Relaxed structures: I4/mmm Sr4As2O(001) on Pm-3m BaSnO3(100)

4 cells of Sr4As2O(001) on 5 of BaSnO3(100), with [100] along [012]; the film is strained by −4.7% and −4.7% in the plane and +2.4% along its normal. The learned potential PET-MAD placed the film on the substrate, for up to three pairs of terminations. DFT then relaxed up to 6 Å on each side of the interface, with the rest of the substrate held and the rest of the film rigid, and the same atoms of each slab alone.

The interface (24 As, 25 Ba, 87 O, 25 Sn and 48 Sr atoms), relaxed in r2SCAN+rVV10:
209
Lattice="4.1233 8.2465 0 -8.2465 4.1233 0 0 0 57.6" pbc="T T F"
O -2.065 2.06 7.034
O -6.188 6.183 7.034
O -2.065 6.183 7.034
O 2.059 6.183 7.034
O -2.065 10.307 7.034
Ba -8.245 4.122 7.158
Ba -4.122 4.122 7.158
Ba 0.001 4.122 7.158
Ba -4.122 8.245 7.158
Ba 0.001 8.245 7.158
Sn -2.063 2.059 9.073
O 0 2.06 9.094
O -6.184 4.122 9.095
O -2.061 4.122 9.095
Sn -6.186 6.183 9.073
O -4.123 6.183 9.094
Sn -2.063 6.183 9.073
O 0 6.183 9.094
Sn 2.061 6.183 9.073
O -6.184 8.245 9.095
O -2.061 8.245 9.095
O 2.062 8.245 9.095
O -4.123 10.307 9.094
Sn -2.063 10.306 9.073
O 0 10.307 9.094
O -2.063 2.062 11.144
O -6.186 6.185 11.144
O -2.063 6.185 11.144
O 2.061 6.185 11.144
O -2.063 10.309 11.144
Ba -4.126 4.12 11.173
Ba -0.003 4.12 11.173
Ba -4.126 8.244 11.173
Ba -0.002 8.244 11.173
Ba 4.121 8.244 11.173
O -4.123 2.062 13.207
Sn -2.062 2.062 13.207
O 0 2.062 13.207
O -6.185 4.123 13.207
O -2.062 4.123 13.207
O 2.062 4.123 13.207
Sn -6.185 6.185 13.207
O -4.123 6.185 13.207
Sn -2.062 6.185 13.207
O 0 6.185 13.207
Sn 2.062 6.185 13.207
O -2.062 8.247 13.207
O 2.062 8.246 13.207
O -4.123 10.308 13.207
Sn -2.062 10.308 13.207
Ba 0 0 15.268
O -2.062 2.062 15.268
Ba -4.123 4.123 15.268
Ba 0 4.123 15.268
O -6.185 6.185 15.268
O -2.062 6.185 15.268
O 2.062 6.185 15.268
Ba -4.123 8.246 15.268
Ba 0 8.246 15.268
O -2.062 10.308 15.268
O -4.123 2.062 17.33
Sn -2.062 2.062 17.33
O 0 2.062 17.33
O -6.185 4.123 17.33
O -2.062 4.123 17.33
O 2.062 4.123 17.33
Sn -6.185 6.185 17.33
O -4.123 6.185 17.33
Sn -2.062 6.185 17.33
O 0 6.185 17.33
Sn 2.062 6.185 17.33
O -2.062 8.247 17.33
O 2.062 8.246 17.33
O -4.123 10.308 17.33
Sn -2.062 10.308 17.33
Ba 0 0 19.392
O -2.062 2.062 19.392
Ba -4.123 4.123 19.392
Ba 0 4.123 19.392
O -6.185 6.185 19.392
O -2.062 6.185 19.392
O 2.062 6.185 19.392
Ba -4.123 8.246 19.392
Ba 0 8.246 19.392
O -2.062 10.308 19.392
O -0.006 6.193 21.423
Sn 2.059 6.183 21.411
O -6.183 8.243 21.404
O -4.128 10.318 21.441
Sn -2.07 2.049 21.465
O -0.001 2.053 21.48
O -6.19 4.137 21.485
O -2.047 4.113 21.462
Sn -6.176 6.194 21.474
O -4.11 6.172 21.468
Sn -2.054 6.176 21.458
O -2.077 8.243 21.463
O 2.054 8.242 21.45
Sn -2.077 10.318 21.469
O -0.013 10.307 21.454
O 2.028 6.106 23.419
O -2.101 2.028 23.538
Ba -4.113 4.107 23.524
Ba -0.027 4.081 23.461
Ba -8.21 4.166 23.517
Ba -4.091 8.208 23.485
Ba -0.056 8.297 23.465
O -2.091 10.295 23.541
O -2.014 6.175 23.553
O -6.163 6.287 23.56
O -0.015 2.166 25.442
O -6.065 4.155 25.409
Sn 2.077 6.189 25.384
O 1.913 8.171 25.495
O -4.183 10.201 25.517
O -2.096 4.074 25.604
O -4.104 6.219 25.617
Sn -2.042 6.156 25.637
O -2.067 8.267 25.597
O -0.034 10.307 25.601
Sn -2.054 1.974 25.655
O 0.07 6.137 25.67
Sn -6.218 6.151 25.701
Sn -2.135 10.404 25.675
O 2.061 4.205 25.781
Sr -0.065 3.992 27.235
Sr -0.112 8.307 27.192
Sr -4.065 8.217 27.274
Sr -4.11 4.124 27.37
As -2.17 1.845 28.406
As -1.833 6.138 28.373
As -6.178 6.293 28.416
As -2.27 10.457 28.417
Sr 3.862 8.249 29.759
O 2.666 6.134 30.714
Sr 1.659 3.944 30.946
Sr -0.355 10.16 30.871
Sr -1.484 2.952 31.141
Sr -5.71 4.9 31.121
Sr 0.625 7.149 31.064
Sr -3.474 9.333 31.088
Sr -2.596 6.124 31.153
O 0.532 1.881 31.399
O -3.576 4.009 31.46
O -1.459 8.163 31.487
As -0.462 5.049 33.257
As -4.585 7.111 33.257
As 1.6 9.172 33.257
As -2.523 11.234 33.257
Sr 0.567 1.958 33.873
Sr -3.557 4.019 33.873
Sr 2.628 6.081 33.873
Sr -1.495 8.143 33.873
Sr -0.465 5.05 36.411
Sr -4.588 7.111 36.411
Sr 1.597 9.173 36.411
Sr -2.526 11.235 36.411
As 0.567 1.956 37.029
As -3.556 4.017 37.029
As 2.629 6.079 37.029
As -1.494 8.14 37.029
Sr -1.494 2.987 39.316
Sr 1.598 4.019 39.316
Sr -5.617 5.049 39.316
O -0.464 5.05 39.313
Sr -2.526 6.081 39.316
O -4.587 7.111 39.313
Sr 0.568 7.111 39.316
Sr 3.659 8.143 39.316
Sr -3.556 9.172 39.316
O 1.597 9.173 39.313
Sr -0.464 10.204 39.316
O -2.526 11.235 39.313
As 0.569 1.957 41.602
As -3.554 4.018 41.602
As 2.631 6.08 41.602
As -1.492 8.142 41.602
Sr -0.464 5.05 42.219
Sr -4.587 7.112 42.219
Sr 1.598 9.174 42.219
Sr -2.526 11.235 42.219
Sr 0.566 1.957 44.757
Sr -3.557 4.019 44.757
Sr 2.628 6.08 44.757
Sr -1.495 8.142 44.757
As -0.464 5.048 45.374
As -4.587 7.11 45.374
As 1.598 9.171 45.374
As -2.525 11.233 45.374
Sr -1.497 2.983 47.745
Sr 1.597 4.018 47.74
Sr -5.621 5.045 47.745
Sr -2.526 6.079 47.74
Sr 0.564 7.106 47.745
Sr 3.659 8.141 47.74
Sr -3.559 9.168 47.745
Sr -0.464 10.202 47.74
O 0.567 1.956 47.999
O -3.557 4.018 47.999
O 2.628 6.079 47.999
O -1.495 8.141 47.999
As -0.465 5.046 49.99
As -4.588 7.108 49.99
As 1.597 9.169 49.99
As -2.527 11.231 49.99
Sr 0.565 1.964 50.569
Sr -3.558 4.026 50.569
Sr 2.627 6.088 50.569
Sr -1.497 8.149 50.569

The strained slab of I4/mmm Sr4As2O(001) alone (24 As, 12 O and 48 Sr atoms), relaxed in r2SCAN+rVV10:
84
Lattice="4.1233 8.2465 0 -8.2465 4.1233 0 0 0 35.84" pbc="T T F"
Sr 2.58 6.038 6.553
Sr 0.516 1.913 6.838
Sr -3.605 3.976 6.807
Sr -1.547 8.099 6.839
As -0.461 5.026 7.344
As -4.657 7.123 7.345
As 1.566 9.076 7.345
As -2.631 11.173 7.345
O -3.607 3.976 9.244
O 0.516 1.914 9.395
O -1.546 8.099 9.397
Sr -1.55 2.935 9.641
Sr 1.547 4 9.631
Sr -5.664 5.017 9.639
Sr -2.566 6.033 9.648
Sr 0.542 7.068 9.624
Sr 3.608 8.074 9.634
Sr -3.633 9.13 9.629
Sr -0.525 10.165 9.646
O 2.577 6.037 10.078
As -0.515 5.006 11.977
As -4.638 7.067 11.977
As 1.547 9.129 11.977
As -2.577 11.191 11.977
Sr 0.513 1.914 12.594
Sr -3.61 3.976 12.594
Sr 2.575 6.038 12.594
Sr -1.548 8.099 12.594
Sr -0.518 5.006 15.132
Sr -4.641 7.068 15.132
Sr 1.544 9.129 15.132
Sr -2.579 11.191 15.132
As 0.514 1.912 15.749
As -3.609 3.974 15.749
As 2.576 6.035 15.749
As -1.548 8.097 15.749
Sr -1.547 2.944 18.037
Sr 1.545 3.976 18.036
Sr -5.671 5.006 18.037
O -0.517 5.006 18.034
Sr -2.579 6.037 18.036
O -4.641 7.068 18.034
Sr 0.514 7.067 18.037
Sr 3.606 8.099 18.036
Sr -3.609 9.129 18.037
O 1.544 9.129 18.034
Sr -0.517 10.161 18.036
O -2.579 11.191 18.034
As 0.516 1.913 20.323
As -3.608 3.975 20.323
As 2.577 6.036 20.323
As -1.546 8.098 20.323
Sr -0.517 5.007 20.939
Sr -4.641 7.069 20.939
Sr 1.544 9.13 20.939
Sr -2.579 11.192 20.939
Sr 0.513 1.914 23.478
Sr -3.61 3.975 23.478
Sr 2.575 6.037 23.478
Sr -1.549 8.099 23.478
As -0.517 5.005 24.095
As -4.64 7.066 24.095
As 1.545 9.128 24.095
As -2.578 11.189 24.095
Sr -1.551 2.94 26.466
Sr 1.544 3.974 26.461
Sr -5.674 5.001 26.466
Sr -2.579 6.036 26.461
Sr 0.511 7.063 26.466
Sr 3.605 8.097 26.461
Sr -3.612 9.124 26.466
Sr -0.518 10.159 26.461
O 0.513 1.913 26.72
O -3.61 3.974 26.72
O 2.575 6.036 26.72
O -1.548 8.097 26.72
As -0.518 5.003 28.71
As -4.642 7.064 28.71
As 1.543 9.126 28.71
As -2.58 11.188 28.71
Sr 0.512 1.921 29.29
Sr -3.611 3.983 29.29
Sr 2.573 6.044 29.29
Sr -1.55 8.106 29.29

The interface (24 As, 25 Ba, 87 O, 25 Sn and 48 Sr atoms), relaxed in r2SCAN+rVV10:
209
Lattice="4.1233 8.2465 0 -8.2465 4.1233 0 0 0 57.6" pbc="T T F"
O -0.001 2.059 6.945
O -6.182 4.122 6.945
O -2.059 4.122 6.945
O -4.124 6.182 6.945
O -0.001 6.182 6.945
O -6.182 8.245 6.945
O -2.059 8.245 6.945
O 2.064 8.245 6.945
O -4.124 10.306 6.945
O -0.001 10.306 6.945
Sn -2.063 2.06 6.963
Sn -6.187 6.184 6.963
Sn -2.063 6.184 6.963
Sn 2.06 6.184 6.963
Sn -2.063 10.307 6.963
Ba -4.125 4.12 8.936
Ba -0.002 4.12 8.936
Ba -4.125 8.243 8.936
Ba -0.002 8.243 8.936
Ba 4.122 8.243 8.936
O -2.062 2.061 8.989
O -6.185 6.184 8.989
O -2.062 6.184 8.989
O 2.062 6.184 8.989
O -2.062 10.307 8.989
O -4.123 2.061 11.046
O 0.001 2.061 11.046
O -6.183 4.122 11.046
O -2.059 4.122 11.046
O -4.123 6.184 11.046
O 0.001 6.184 11.046
O -6.183 8.245 11.046
O -2.059 8.245 11.046
O 2.064 8.245 11.046
O -4.122 10.308 11.046
Sn -2.061 2.06 11.051
Sn -6.184 6.183 11.051
Sn -2.061 6.183 11.051
Sn 2.062 6.183 11.051
Sn -2.061 10.306 11.051
Ba 0 0 13.106
O -2.062 2.062 13.106
Ba -4.123 4.123 13.106
Ba 0 4.123 13.106
O -6.185 6.185 13.106
O -2.062 6.185 13.106
O 2.062 6.185 13.106
Ba -4.123 8.246 13.106
Ba 0 8.246 13.106
O -2.062 10.308 13.106
O -4.123 2.062 15.168
Sn -2.062 2.062 15.168
O 0 2.062 15.168
O -6.185 4.123 15.168
O -2.062 4.123 15.168
O 2.062 4.123 15.168
Sn -6.185 6.185 15.168
O -4.123 6.185 15.168
Sn -2.062 6.185 15.168
O 0 6.185 15.168
Sn 2.062 6.185 15.168
O -2.062 8.247 15.168
O 2.062 8.246 15.168
O -4.123 10.308 15.168
Sn -2.062 10.308 15.168
Ba 0 0 17.229
O -2.062 2.062 17.229
Ba -4.123 4.123 17.229
Ba 0 4.123 17.229
O -6.185 6.185 17.229
O -2.062 6.185 17.229
O 2.062 6.185 17.229
Ba -4.123 8.246 17.229
Ba 0 8.246 17.229
O -2.062 10.308 17.229
O -4.123 2.062 19.291
Sn -2.062 2.062 19.291
O 0 2.062 19.291
O -6.185 4.123 19.291
O -2.062 4.123 19.291
O 2.062 4.123 19.291
Sn -6.185 6.185 19.291
O -4.123 6.185 19.291
Sn -2.062 6.185 19.291
O 0 6.185 19.291
Sn 2.062 6.185 19.291
O -2.062 8.247 19.291
O 2.062 8.246 19.291
O -4.123 10.308 19.291
Sn -2.062 10.308 19.291
Ba -4.105 4.112 21.316
Ba -0.018 4.135 21.316
O -6.185 6.185 21.32
Ba 0 8.247 21.319
Ba 4.112 8.229 21.316
Ba -4.112 8.265 21.316
O -2.083 2.069 21.368
O -2.04 6.178 21.368
O 2.069 6.207 21.368
O -2.069 10.287 21.368
O -0.016 2.06 23.328
O -6.182 4.107 23.329
O 2.06 4.14 23.328
Sn -6.185 6.185 23.328
O -4.106 6.187 23.329
O -4.082 2.07 23.434
O -0.041 6.177 23.434
O 2.07 8.205 23.434
O -2.069 8.288 23.434
Sn -2.05 2.02 23.453
O -2.061 4.124 23.535
Sn -2.073 6.227 23.453
Sn 2.021 6.173 23.453
O -4.123 10.309 23.535
Sn -2.02 10.32 23.453
Ba -0.045 3.953 25.325
Ba -8.075 4.079 25.325
Ba -4.078 4.295 25.325
O -6.185 6.186 25.3
Ba -4.294 8.292 25.325
Ba 0.001 8.246 25.366
O -1.897 1.877 25.539
O 1.878 6.021 25.54
O -2.225 6.37 25.539
O -1.877 10.472 25.539
Sr -1.362 1.369 27.97
Sr -5.492 2.759 27.971
Sr 1.372 5.485 27.971
Sr -2.758 6.876 27.972
As -6.182 6.181 28.597
As -2.057 4.122 28.763
As 0.003 8.245 28.769
As -4.121 10.304 28.764
Sr 0.039 3.099 31.007
Sr -7.222 4.156 31.008
Sr -4.155 5.142 31.007
Sr -5.142 8.209 31.008
Sr -3.102 2.087 31.151
Sr -1.015 6.155 31.152
Sr 2.092 7.226 31.151
Sr -2.085 9.262 31.151
O -1.032 1.063 31.362
O -5.185 3.085 31.362
O 1.068 5.156 31.361
O -3.085 7.179 31.361
As -2.058 4.12 33.337
As -6.181 6.182 33.337
As 0.004 8.244 33.337
As -4.119 10.305 33.337
Sr -1.029 1.029 33.953
Sr -5.153 3.091 33.953
Sr 1.032 5.152 33.953
Sr -3.091 7.214 33.953
Sr -2.061 4.121 36.492
Sr -6.184 6.183 36.492
Sr 0.001 8.244 36.492
Sr -4.122 10.306 36.492
As -1.029 1.027 37.109
As -5.152 3.088 37.109
As 1.033 5.15 37.109
As -3.09 7.212 37.109
Sr -3.09 2.059 39.397
Sr 0.002 3.091 39.396
Sr -7.213 4.12 39.397
O -2.06 4.121 39.394
Sr -4.122 5.152 39.396
O -6.184 6.183 39.394
Sr -1.028 6.182 39.397
Sr 2.063 7.214 39.396
Sr -5.152 8.244 39.397
O 0.001 8.244 39.394
Sr -2.06 9.275 39.396
O -4.122 10.306 39.394
As -1.027 1.028 41.683
As -5.15 3.09 41.683
As 1.035 5.151 41.683
As -3.089 7.213 41.683
Sr -2.06 4.122 42.299
Sr -6.183 6.183 42.299
Sr 0.001 8.245 42.299
Sr -4.122 10.306 42.299
Sr -1.03 1.028 44.837
Sr -5.153 3.09 44.837
Sr 1.032 5.152 44.837
Sr -3.091 7.213 44.837
As -2.06 4.119 45.455
As -6.183 6.181 45.455
As 0.002 8.243 45.455
As -4.121 10.304 45.455
Sr -3.093 2.054 47.826
Sr 0.001 3.089 47.821
Sr -7.217 4.116 47.826
Sr -4.122 5.15 47.821
Sr -1.032 6.178 47.826
Sr 2.063 7.212 47.821
Sr -5.155 8.239 47.826
Sr -2.061 9.274 47.821
O -1.03 1.027 48.08
O -5.153 3.089 48.08
O 1.032 5.151 48.08
O -3.091 7.212 48.08
As -2.061 4.117 50.07
As -6.184 6.179 50.07
As 0.001 8.241 50.07
As -4.123 10.302 50.07
Sr -1.031 1.036 50.65
Sr -5.154 3.097 50.65
Sr 1.031 5.159 50.65
Sr -3.093 7.221 50.65
